Relaxed structures: amorphous Al0.8Si0.2O0.64N0.64 on GaN

The learned potential PET-MAD made the insulator by melting and quenching. DFT then relaxed each cell, the stacks only partly.

A periodic stack with two interfaces, and hydrogen caps where the channel is cut (Al48Ga120H18N162O42Si12), relaxed in r2SCAN:
402
Lattice="9.5674 5.5237 0 -9.5674 5.5237 0 0 0 46.5124" pbc="T T T"
Ga 0.049 5.479 -0.001
Ga -1.55 2.727 0.106
Ga -6.367 5.517 0.071
Ga -4.768 8.258 0.089
Ga -1.565 8.271 0.066
N 3.217 7.355 0.55
N 1.643 4.583 0.641
N 4.828 4.585 0.619
N -3.149 7.348 0.649
N 0.035 7.344 0.617
N 6.413 7.3 0.604
N -1.593 10.105 0.61
N 1.59 10.103 0.623
N 0.05 1.8 0.689
N -4.776 4.605 0.655
N -1.559 4.592 0.679
N -6.367 7.353 0.685
Ga 0.011 1.835 2.611
Ga 3.186 1.843 2.616
Ga -4.781 4.602 2.593
Ga -1.59 4.604 2.607
Ga 1.603 4.599 2.588
Ga 4.798 4.609 2.573
Ga 7.965 4.612 2.567
Ga 6.381 7.347 2.558
Ga -3.184 7.36 2.604
Ga 0.006 7.362 2.593
Ga 3.196 7.366 2.555
Ga 1.588 10.126 2.588
N 0 0 3.237
N -4.784 2.762 3.237
N -1.595 2.762 3.237
N 1.595 2.762 3.237
N 4.784 2.762 3.237
N -6.378 5.524 3.237
N -3.189 5.524 3.237
N 0 5.524 3.237
N 3.189 5.524 3.237
N 6.378 5.524 3.237
N -1.595 8.286 3.237
N 1.595 8.286 3.237
Ga 0 0 5.194
Ga -4.784 2.762 5.194
Ga -1.595 2.762 5.194
Ga 1.595 2.762 5.194
Ga 4.784 2.762 5.194
Ga -6.378 5.524 5.194
Ga -3.189 5.524 5.194
Ga 0 5.524 5.194
Ga 3.189 5.524 5.194
Ga 6.378 5.524 5.194
Ga -1.595 8.286 5.194
Ga 1.595 8.286 5.194
N -3.189 1.841 5.835
N 0 1.841 5.835
N 3.189 1.841 5.835
N -7.973 4.603 5.835
N -4.784 4.603 5.835
N -1.595 4.603 5.835
N 1.595 4.603 5.835
N 4.784 4.603 5.835
N 7.973 4.603 5.835
N -3.189 7.365 5.835
N 0 7.365 5.835
N 3.189 7.365 5.835
Ga -3.189 1.841 7.792
Ga 0 1.841 7.792
Ga 3.189 1.841 7.792
Ga -7.973 4.603 7.792
Ga -4.784 4.603 7.792
Ga -1.595 4.603 7.792
Ga 1.595 4.603 7.792
Ga 4.784 4.603 7.792
Ga 7.973 4.603 7.792
Ga -3.189 7.365 7.792
Ga 0 7.365 7.792
Ga 3.189 7.365 7.792
N 0 0 8.432
N -4.784 2.762 8.432
N -1.595 2.762 8.432
N 1.595 2.762 8.432
N 4.784 2.762 8.432
N -6.378 5.524 8.432
N -3.189 5.524 8.432
N 0 5.524 8.432
N 3.189 5.524 8.432
N 6.378 5.524 8.432
N -1.595 8.286 8.432
N 1.595 8.286 8.432
Ga 0 0 10.389
Ga -4.784 2.762 10.389
Ga -1.595 2.762 10.389
Ga 1.595 2.762 10.389
Ga 4.784 2.762 10.389
Ga -6.378 5.524 10.389
Ga -3.189 5.524 10.389
Ga 0 5.524 10.389
Ga 3.189 5.524 10.389
Ga 6.378 5.524 10.389
Ga -1.595 8.286 10.389
Ga 1.595 8.286 10.389
N -3.189 1.841 11.029
N 0 1.841 11.029
N 3.189 1.841 11.029
N -7.973 4.603 11.029
N -4.784 4.603 11.029
N -1.595 4.603 11.029
N 1.595 4.603 11.029
N 4.784 4.603 11.029
N 7.973 4.603 11.029
N -3.189 7.365 11.029
N 0 7.365 11.029
N 3.189 7.365 11.029
H -3.189 1.841 12.049
H 0 1.841 12.049
H 3.189 1.841 12.049
H -7.973 4.603 12.049
H -1.595 4.603 12.049
H 4.784 4.603 12.049
H -3.189 7.365 12.049
H 0 7.365 12.049
H 3.189 7.365 12.049
H -3.189 1.841 16.009
H 0 1.841 16.009
H 3.189 1.841 16.009
H -7.973 4.603 16.009
H -1.595 4.603 16.009
H 4.784 4.603 16.009
H -3.189 7.365 16.009
H 0 7.365 16.009
H 3.189 7.365 16.009
N -3.189 1.841 17.029
N 0 1.841 17.029
N 3.189 1.841 17.029
N -7.973 4.603 17.029
N -4.784 4.603 17.029
N -1.595 4.603 17.029
N 1.595 4.603 17.029
N 4.784 4.603 17.029
N 7.973 4.603 17.029
N -3.189 7.365 17.029
N 0 7.365 17.029
N 3.189 7.365 17.029
Ga 0 0 17.669
Ga -4.784 2.762 17.669
Ga -1.595 2.762 17.669
Ga 1.595 2.762 17.669
Ga 4.784 2.762 17.669
Ga -6.378 5.524 17.669
Ga -3.189 5.524 17.669
Ga 0 5.524 17.669
Ga 3.189 5.524 17.669
Ga 6.378 5.524 17.669
Ga -1.595 8.286 17.669
Ga 1.595 8.286 17.669
N 0 0 19.626
N -4.784 2.762 19.626
N -1.595 2.762 19.626
N 1.595 2.762 19.626
N 4.784 2.762 19.626
N -6.378 5.524 19.626
N -3.189 5.524 19.626
N 0 5.524 19.626
N 3.189 5.524 19.626
N 6.378 5.524 19.626
N -1.595 8.286 19.626
N 1.595 8.286 19.626
Ga -3.189 1.841 20.266
Ga 0 1.841 20.266
Ga 3.189 1.841 20.266
Ga -7.973 4.603 20.266
Ga -4.784 4.603 20.266
Ga -1.595 4.603 20.266
Ga 1.595 4.603 20.266
Ga 4.784 4.603 20.266
Ga 7.973 4.603 20.266
Ga -3.189 7.365 20.266
Ga 0 7.365 20.266
Ga 3.189 7.365 20.266
N -3.189 1.841 22.223
N 0 1.841 22.223
N 3.189 1.841 22.223
N -7.973 4.603 22.223
N -4.784 4.603 22.223
N -1.595 4.603 22.223
N 1.595 4.603 22.223
N 4.784 4.603 22.223
N 7.973 4.603 22.223
N -3.189 7.365 22.223
N 0 7.365 22.223
N 3.189 7.365 22.223
Ga 0 0 22.863
Ga -4.784 2.762 22.863
Ga -1.595 2.762 22.863
Ga 1.595 2.762 22.863
Ga 4.784 2.762 22.863
Ga -6.378 5.524 22.863
Ga -3.189 5.524 22.863
Ga 0 5.524 22.863
Ga 3.189 5.524 22.863
Ga 6.378 5.524 22.863
Ga -1.595 8.286 22.863
Ga 1.595 8.286 22.863
N 0 0 24.82
N -4.784 2.762 24.82
N -1.595 2.762 24.82
N 1.595 2.762 24.82
N 4.784 2.762 24.82
N -6.378 5.524 24.82
N -3.189 5.524 24.82
N 0 5.524 24.82
N 3.189 5.524 24.82
N 6.378 5.524 24.82
N -1.595 8.286 24.82
N 1.595 8.286 24.82
Ga 3.169 1.832 25.449
Ga 1.587 4.602 25.448
Ga -3.174 7.363 25.442
Ga -0.007 1.835 25.494
Ga -3.191 1.859 25.472
Ga -7.979 4.611 25.524
Ga -4.793 4.612 25.469
Ga -1.582 4.601 25.462
Ga 4.789 4.631 25.461
Ga 7.972 4.626 25.508
Ga -0.005 7.36 25.486
Ga 3.179 7.358 25.451
N -3.237 1.939 27.413
N 3.158 1.865 27.419
N -4.807 4.648 27.414
N -1.579 4.622 27.389
N 1.574 4.59 27.354
N 3.148 7.324 27.384
N -3.202 7.381 27.427
N -0.05 7.369 27.429
N -0.024 1.848 27.454
N -7.987 4.624 27.495
N 4.79 4.645 27.471
N 7.921 4.698 27.455
Ga 4.763 2.782 27.793
Ga 1.557 2.787 28.042
Ga -3.166 5.517 27.989
Ga 1.556 8.264 28.037
Ga 4.676 8.329 27.985
Ga -1.606 2.807 28.073
Ga 0.021 5.527 28.122
Ga 3.125 5.497 28.073
Ga -1.613 8.355 28.09
Ga -6.366 5.545 28.214
Ga 9.532 5.539 28.226
Ga 6.336 5.651 28.151
O 2.922 5.035 29.831
O -2.994 5.337 29.838
O 1.569 8.003 29.844
O 4.159 8.453 29.818
O -1.742 8.585 29.845
N 0.129 5.094 29.946
O 6.216 6.336 29.914
O 1.593 2.727 29.996
O -1.607 2.849 29.978
N -6.244 5.787 30.08
N -0.09 0.164 30.169
Si 1.58 4.407 30.518
Al -1.48 4.574 30.607
Al -7.907 6.473 30.665
Al -1.725 1.128 30.777
Al -4.559 5.425 30.821
Si 2.733 8.409 30.873
Al 5.302 7.623 31.044
Al -0.894 9.464 31.037
O -4.179 3.904 31.694
O 3.599 7.212 31.734
O 7.686 5.068 31.972
O -3.955 6.638 31.983
N 1.862 9.382 32.015
N -2.751 1.853 32.233
N 1.784 4.485 32.236
O -0.898 8.012 32.328
O 1.692 1.199 32.482
N -1.536 4.959 32.539
Al -2.245 6.76 32.633
Al 3.187 5.789 32.796
Al -2.944 3.584 32.906
N 5.062 5.244 33.044
Si 6.663 5.838 33.047
Si -7.553 5.146 33.212
Al 0.64 8.448 33.199
Al 2.009 2.902 33.316
Al 0.304 5.123 33.447
O 1.549 6.873 33.423
Al -4.933 6.743 33.538
N 3.743 2.747 33.817
N -5.982 5.255 33.841
N 0.63 10.138 34.109
O -3.178 6.954 34.23
O 0.614 3.478 34.342
Si 4.552 4.17 34.301
O -3.838 3.099 34.412
N 7.462 5.963 34.614
N 3.204 5.198 34.829
Al -5.385 3.995 35.041
Si -0.775 10.296 35.078
Al 2.054 6.614 35.208
N -1.199 8.595 35.253
Al -2.702 2.104 35.426
N 0.224 5.928 35.367
N 5.742 3.823 35.491
Si -2.793 8.025 35.471
O 2.801 8.357 35.521
Al 0.065 4.163 35.942
N -1.746 3.607 36.208
O -4.626 4.801 36.371
Al -0.607 7.206 36.51
Al 3.103 4.703 36.608
Al 6.584 5.099 36.738
O 8.756 5.303 36.654
Al -2.998 5.118 36.769
N -2.554 6.968 36.888
N 2.498 6.393 37.242
N 6.305 7.084 37.212
N 1.502 3.859 37.313
Al 2.294 8.227 37.263
O 4.665 4.929 37.446
O 0.503 8.449 37.541
O 1.616 1.08 37.591
Si -2.123 2.834 37.767
O -0.444 5.647 38.057
Al 4.412 6.733 38.057
Si 1.013 2.458 38.17
O 3.799 8.476 38.153
Al -0.568 9.903 38.172
O -0.632 2.391 38.297
Al 1.293 5.506 38.331
N -2.451 9.629 38.308
N -2.855 4.314 38.565
Al -2.904 7.804 38.686
Al 5.406 4.433 39.084
Al -4.852 4.138 39.162
Al -7.596 5.95 39.176
Si -1.533 5.307 39.354
O 1.637 2.283 39.736
N 4.634 5.926 39.744
N 0.36 10.584 39.712
N -6.061 5.33 39.828
N -1.83 6.899 39.846
N -4.403 8.324 39.803
O 1.76 5.811 39.981
O -4.636 3.064 40.527
N -0.706 4.335 40.488
N -2.169 1.619 40.741
Al 5.607 7 40.872
Al 8.76 5.959 41.011
Al 3.351 5.503 41.139
Al 0.828 9.516 41.211
Al 0.526 5.498 41.257
Al -1.715 7.8 41.443
O 1.999 8.27 41.372
Al 1.689 2.733 41.498
Si -1.401 3.017 41.458
Si -4.662 8.239 41.491
Al -6.179 5.614 41.606
Al 3.669 8.384 41.813
N -0.962 9.654 41.965
N 0.018 2.018 42.085
O 4.569 4.26 42.063
N 1.844 4.522 42.125
N -6.179 7.405 42.121
O -0.303 6.862 42.226
O -7.843 5.154 42.298
N 4.309 6.754 42.296
N -3.304 7.642 42.321
N -2.288 3.827 42.642
O -5.336 4.41 42.606
Al 4.797 5.446 43.493
Al -3.863 4.083 43.565
Al -1.578 10.067 43.733
Al 0.046 7.278 43.923
Al 0.064 1.856 43.951
Al 1.771 4.537 43.956
Al -8.069 4.731 43.999
Al -3.209 7.24 44.038
Al -6.342 7.322 44.008
Al -1.408 4.547 44.062
N 6.381 5.139 44.403
N 9.469 5.558 44.533
O 1.266 8.499 44.544
N 1.7 2.726 44.56
O 3.306 5.224 44.622
N -2.962 5.494 44.619
N 0.2 5.52 44.565
O -1.53 8.147 44.566
O -4.488 2.921 44.689
O -6.708 5.665 44.723
O -1.056 2.94 44.846
O -4.784 7.777 44.773
Ga 6.398 5.477 46.269
Ga -4.71 2.769 46.439
Ga 1.613 2.733 46.499
Ga -3.168 5.481 46.503
Ga 3.249 5.486 46.495
Ga 9.545 5.52 46.475
Ga 1.615 8.28 46.493

A periodic stack with two interfaces, and hydrogen caps where the channel is cut (Al48Ga120H18N162O42Si12), relaxed in r2SCAN:
402
Lattice="9.5674 5.5237 0 -9.5674 5.5237 0 0 0 46.0289" pbc="T T T"
Ga -6.335 5.434 0.047
Ga -1.545 2.647 0.097
Ga -3.169 5.458 0.104
Ga 4.788 8.186 0.066
N -1.55 4.521 0.631
N 1.579 4.487 0.571
N -6.36 7.284 0.643
N -3.199 7.326 0.6
N -0.012 7.303 0.63
N -1.594 10.049 0.615
N 0.048 1.741 0.668
N -4.75 4.518 0.694
N 4.742 4.508 0.661
N 3.166 7.305 0.672
N 6.399 7.259 0.657
N 1.609 10.106 0.658
Ga 0.016 1.825 2.605
Ga -7.972 4.602 2.591
Ga -4.782 4.593 2.622
Ga -1.582 4.596 2.598
Ga 1.593 4.588 2.562
Ga 4.777 4.59 2.583
Ga 6.377 7.347 2.599
Ga -6.369 7.362 2.583
Ga -3.193 7.377 2.562
Ga -0.004 7.364 2.572
Ga 3.18 7.36 2.594
Ga -1.595 10.117 2.57
N 0 0 3.237
N -4.784 2.762 3.237
N -1.595 2.762 3.237
N 1.595 2.762 3.237
N 4.784 2.762 3.237
N -6.378 5.524 3.237
N -3.189 5.524 3.237
N 0 5.524 3.237
N 3.189 5.524 3.237
N 6.378 5.524 3.237
N -1.595 8.286 3.237
N 1.595 8.286 3.237
Ga 0 0 5.194
Ga -4.784 2.762 5.194
Ga -1.595 2.762 5.194
Ga 1.595 2.762 5.194
Ga 4.784 2.762 5.194
Ga -6.378 5.524 5.194
Ga -3.189 5.524 5.194
Ga 0 5.524 5.194
Ga 3.189 5.524 5.194
Ga 6.378 5.524 5.194
Ga -1.595 8.286 5.194
Ga 1.595 8.286 5.194
N -3.189 1.841 5.835
N 0 1.841 5.835
N 3.189 1.841 5.835
N -7.973 4.603 5.835
N -4.784 4.603 5.835
N -1.595 4.603 5.835
N 1.595 4.603 5.835
N 4.784 4.603 5.835
N 7.973 4.603 5.835
N -3.189 7.365 5.835
N 0 7.365 5.835
N 3.189 7.365 5.835
Ga -3.189 1.841 7.792
Ga 0 1.841 7.792
Ga 3.189 1.841 7.792
Ga -7.973 4.603 7.792
Ga -4.784 4.603 7.792
Ga -1.595 4.603 7.792
Ga 1.595 4.603 7.792
Ga 4.784 4.603 7.792
Ga 7.973 4.603 7.792
Ga -3.189 7.365 7.792
Ga 0 7.365 7.792
Ga 3.189 7.365 7.792
N 0 0 8.432
N -4.784 2.762 8.432
N -1.595 2.762 8.432
N 1.595 2.762 8.432
N 4.784 2.762 8.432
N -6.378 5.524 8.432
N -3.189 5.524 8.432
N 0 5.524 8.432
N 3.189 5.524 8.432
N 6.378 5.524 8.432
N -1.595 8.286 8.432
N 1.595 8.286 8.432
Ga 0 0 10.389
Ga -4.784 2.762 10.389
Ga -1.595 2.762 10.389
Ga 1.595 2.762 10.389
Ga 4.784 2.762 10.389
Ga -6.378 5.524 10.389
Ga -3.189 5.524 10.389
Ga 0 5.524 10.389
Ga 3.189 5.524 10.389
Ga 6.378 5.524 10.389
Ga -1.595 8.286 10.389
Ga 1.595 8.286 10.389
N -3.189 1.841 11.029
N 0 1.841 11.029
N 3.189 1.841 11.029
N -7.973 4.603 11.029
N -4.784 4.603 11.029
N -1.595 4.603 11.029
N 1.595 4.603 11.029
N 4.784 4.603 11.029
N 7.973 4.603 11.029
N -3.189 7.365 11.029
N 0 7.365 11.029
N 3.189 7.365 11.029
H -3.189 1.841 12.049
H 0 1.841 12.049
H 3.189 1.841 12.049
H -7.973 4.603 12.049
H -1.595 4.603 12.049
H 4.784 4.603 12.049
H -3.189 7.365 12.049
H 0 7.365 12.049
H 3.189 7.365 12.049
H -3.189 1.841 16.009
H 0 1.841 16.009
H 3.189 1.841 16.009
H -7.973 4.603 16.009
H -1.595 4.603 16.009
H 4.784 4.603 16.009
H -3.189 7.365 16.009
H 0 7.365 16.009
H 3.189 7.365 16.009
N -3.189 1.841 17.029
N 0 1.841 17.029
N 3.189 1.841 17.029
N -7.973 4.603 17.029
N -4.784 4.603 17.029
N -1.595 4.603 17.029
N 1.595 4.603 17.029
N 4.784 4.603 17.029
N 7.973 4.603 17.029
N -3.189 7.365 17.029
N 0 7.365 17.029
N 3.189 7.365 17.029
Ga 0 0 17.669
Ga -4.784 2.762 17.669
Ga -1.595 2.762 17.669
Ga 1.595 2.762 17.669
Ga 4.784 2.762 17.669
Ga -6.378 5.524 17.669
Ga -3.189 5.524 17.669
Ga 0 5.524 17.669
Ga 3.189 5.524 17.669
Ga 6.378 5.524 17.669
Ga -1.595 8.286 17.669
Ga 1.595 8.286 17.669
N 0 0 19.626
N -4.784 2.762 19.626
N -1.595 2.762 19.626
N 1.595 2.762 19.626
N 4.784 2.762 19.626
N -6.378 5.524 19.626
N -3.189 5.524 19.626
N 0 5.524 19.626
N 3.189 5.524 19.626
N 6.378 5.524 19.626
N -1.595 8.286 19.626
N 1.595 8.286 19.626
Ga -3.189 1.841 20.266
Ga 0 1.841 20.266
Ga 3.189 1.841 20.266
Ga -7.973 4.603 20.266
Ga -4.784 4.603 20.266
Ga -1.595 4.603 20.266
Ga 1.595 4.603 20.266
Ga 4.784 4.603 20.266
Ga 7.973 4.603 20.266
Ga -3.189 7.365 20.266
Ga 0 7.365 20.266
Ga 3.189 7.365 20.266
N -3.189 1.841 22.223
N 0 1.841 22.223
N 3.189 1.841 22.223
N -7.973 4.603 22.223
N -4.784 4.603 22.223
N -1.595 4.603 22.223
N 1.595 4.603 22.223
N 4.784 4.603 22.223
N 7.973 4.603 22.223
N -3.189 7.365 22.223
N 0 7.365 22.223
N 3.189 7.365 22.223
Ga 0 0 22.863
Ga -4.784 2.762 22.863
Ga -1.595 2.762 22.863
Ga 1.595 2.762 22.863
Ga 4.784 2.762 22.863
Ga -6.378 5.524 22.863
Ga -3.189 5.524 22.863
Ga 0 5.524 22.863
Ga 3.189 5.524 22.863
Ga 6.378 5.524 22.863
Ga -1.595 8.286 22.863
Ga 1.595 8.286 22.863
N 0 0 24.82
N -4.784 2.762 24.82
N -1.595 2.762 24.82
N 1.595 2.762 24.82
N 4.784 2.762 24.82
N -6.378 5.524 24.82
N -3.189 5.524 24.82
N 0 5.524 24.82
N 3.189 5.524 24.82
N 6.378 5.524 24.82
N -1.595 8.286 24.82
N 1.595 8.286 24.82
Ga -3.189 1.851 25.401
Ga 0.004 1.852 25.442
Ga 1.584 4.608 25.436
Ga 4.776 4.609 25.433
Ga 7.981 4.607 25.434
Ga 3.18 1.843 25.505
Ga -7.964 4.608 25.477
Ga -4.77 4.627 25.503
Ga -1.609 4.628 25.501
Ga -3.184 7.36 25.491
Ga 0.011 7.382 25.48
Ga 3.174 7.381 25.461
N -3.184 1.885 27.332
N 1.562 4.689 27.344
N -0.009 1.933 27.369
N -7.957 4.685 27.408
N 4.76 4.686 27.418
N 7.97 4.689 27.379
N -3.185 7.424 27.45
N 3.151 7.439 27.418
N 0.014 7.466 27.422
N 3.176 1.911 27.499
N -4.732 4.672 27.457
N -1.643 4.686 27.504
Ga -1.616 2.822 27.942
Ga 6.378 5.591 27.887
Ga 0.02 0.101 28.005
Ga -4.774 2.801 27.987
Ga 4.789 2.828 28.019
Ga 3.119 5.599 27.957
Ga 1.556 2.884 28.107
Ga -0.014 5.611 28.064
Ga -1.582 8.382 28.053
Ga -6.343 5.561 28.161
Ga 1.597 8.407 28.162
Ga -3.215 5.631 28.328
N 4.865 7.971 29.831
N -0.031 0.273 29.901
O -1.861 2.471 29.873
N 1.118 3.209 29.901
O 5.103 3.183 29.874
O 3.007 5.22 29.86
N 0.103 5.829 29.949
N -6.285 5.229 30.011
O 6.353 5.686 29.991
N -1.51 8.583 29.955
N 1.628 8.613 30.155
N -3.202 6.008 30.311
Al -0.146 2.071 30.528
Al 4.581 4.718 30.546
Si 6.275 7.388 30.475
Si 1.394 4.758 30.583
Al 8.125 4.801 30.608
Al 0.079 7.68 30.602
Al 3.5 8.898 30.621
Al -8.055 5.038 30.682
Al -3.1 7.842 30.7
Al -1.436 5.635 31.189
Al -4.995 5.663 31.325
O 6.277 7.343 32.096
O -0.212 2.061 32.212
O 4.792 4.782 32.233
N 1.525 5.041 32.205
N -0.567 7.086 32.209
N -5.434 3.994 32.275
O 8.107 4.954 32.284
O -5.365 7.018 32.345
O -1.772 4.514 32.386
O -3.036 8.263 32.403
N -8.116 5.327 32.468
Si 0.614 1.096 33.188
Al 5.655 6.017 33.211
Al 0.897 6.523 33.172
Al -4.129 3.13 33.291
Al -7.034 4.125 33.391
Al 5.377 3.538 33.514
Al -1.651 7.82 33.485
O 1.739 2.252 33.809
Al 1.601 4.097 33.755
Al -6.162 6.99 33.885
O 4.587 7.164 33.884
Si 8.12 4.926 33.952
N 1.843 7.93 34.022
Al -1.813 5.002 34.069
N 6.474 4.855 34.3
O -0.438 0.621 34.355
O -0.721 9.049 34.447
N -3.003 3.737 34.56
N 3.002 4.823 34.638
O 0.183 5.269 34.557
O -6.513 5.42 34.582
N -2.443 6.663 34.612
Al 3.189 6.792 34.942
N -5.006 8.088 34.95
Si -3.602 7.147 35.764
Al 0.952 8.337 35.767
Si 3.503 3.772 35.865
N -5.334 3.21 36.018
Si -3.751 3.84 36.042
Al -6.099 4.869 36.202
N -4.322 5.683 36.448
Al 0.603 5.802 36.477
N 2.158 6.814 36.504
O 2.421 2.955 36.735
O -0.314 7.373 36.778
O 4.366 4.762 36.88
N 1.848 9.635 36.886
O 0.276 1.161 37.074
N -3.107 8.173 37.083
O 7.147 5.728 37.198
N -2.79 3.236 37.347
O 0.1 4.358 37.336
Al 6.062 4.441 37.444
Al 3.076 8.166 37.376
Al -1.523 1.602 37.55
Al 0.965 2.736 37.847
Al -8.814 5.182 37.91
Al -1.47 8.095 37.961
Al -4.002 5.936 38.292
O 4.425 7.346 38.323
Al 3.914 5.569 38.48
Si -4.019 3.096 38.617
Al -1.293 4.148 38.621
O -0.505 9.606 38.604
O -2.27 5.728 38.691
N -4.99 4.49 38.87
N -0.652 2.425 38.98
N 5.301 4.562 39.219
O 1.847 2.981 39.483
O -8.157 5.636 39.502
N 2.531 5.833 39.595
O -4.554 6.895 39.756
N -3.001 2.854 39.91
O -0.276 5.123 39.935
N -1.982 8.15 39.866
Al -3.872 8.466 40.147
Al 1.398 4.564 40.253
Al -1.551 6.337 40.268
O 2.66 8.578 40.3
Si -1.09 9.628 40.276
Al -1.485 1.803 40.546
N 7.51 5.526 40.55
Al 1.521 1.595 40.567
Al -5.249 5.378 40.574
Si 5.798 5.37 40.698
Si 3.003 7.019 40.686
Al 1.74 9.979 40.87
N 4.728 6.778 41.174
Si -3.888 2.774 41.321
N 0.109 9.438 41.488
N -6.762 6.146 41.585
O 0.05 1.689 41.657
N 5.484 3.984 41.768
N -4.593 4.211 41.83
O -2.049 6.126 41.86
O 1.592 4.193 41.95
O 2.192 6.854 42.12
O -2.613 2.187 42.197
Al 1.487 5.444 43.104
Al 4.372 4.578 43.344
Al -6.339 6.953 43.321
Al 0.107 9.118 43.327
Al 0.033 1.433 43.422
Al -3.13 9.001 43.359
Al -1.67 6.257 43.486
Al -4.51 4.447 43.601
Al 3.106 7.482 43.634
Al 6.466 7.065 43.742
N 4.588 2.771 43.967
N -1.577 8.142 43.96
O 1.626 2.007 44.13
N 6.096 5.258 44.086
O -0.064 5.565 44.064
N 3.051 5.608 44.127
N 1.61 8.391 44.142
O -0.03 10.807 44.101
N 4.884 8.143 44.174
O -1.43 2.057 44.347
O -3.033 5.319 44.267
O -5.827 5.505 44.263
Ga -4.827 8.21 45.901
Ga -1.585 8.22 45.935
Ga 1.623 2.611 45.994
Ga 6.333 5.379 46.003
Ga 0.025 5.476 46.002
Ga 3.179 5.462 46.021
Ga 1.581 8.269 45.985
Ga 0.002 10.952 46.009
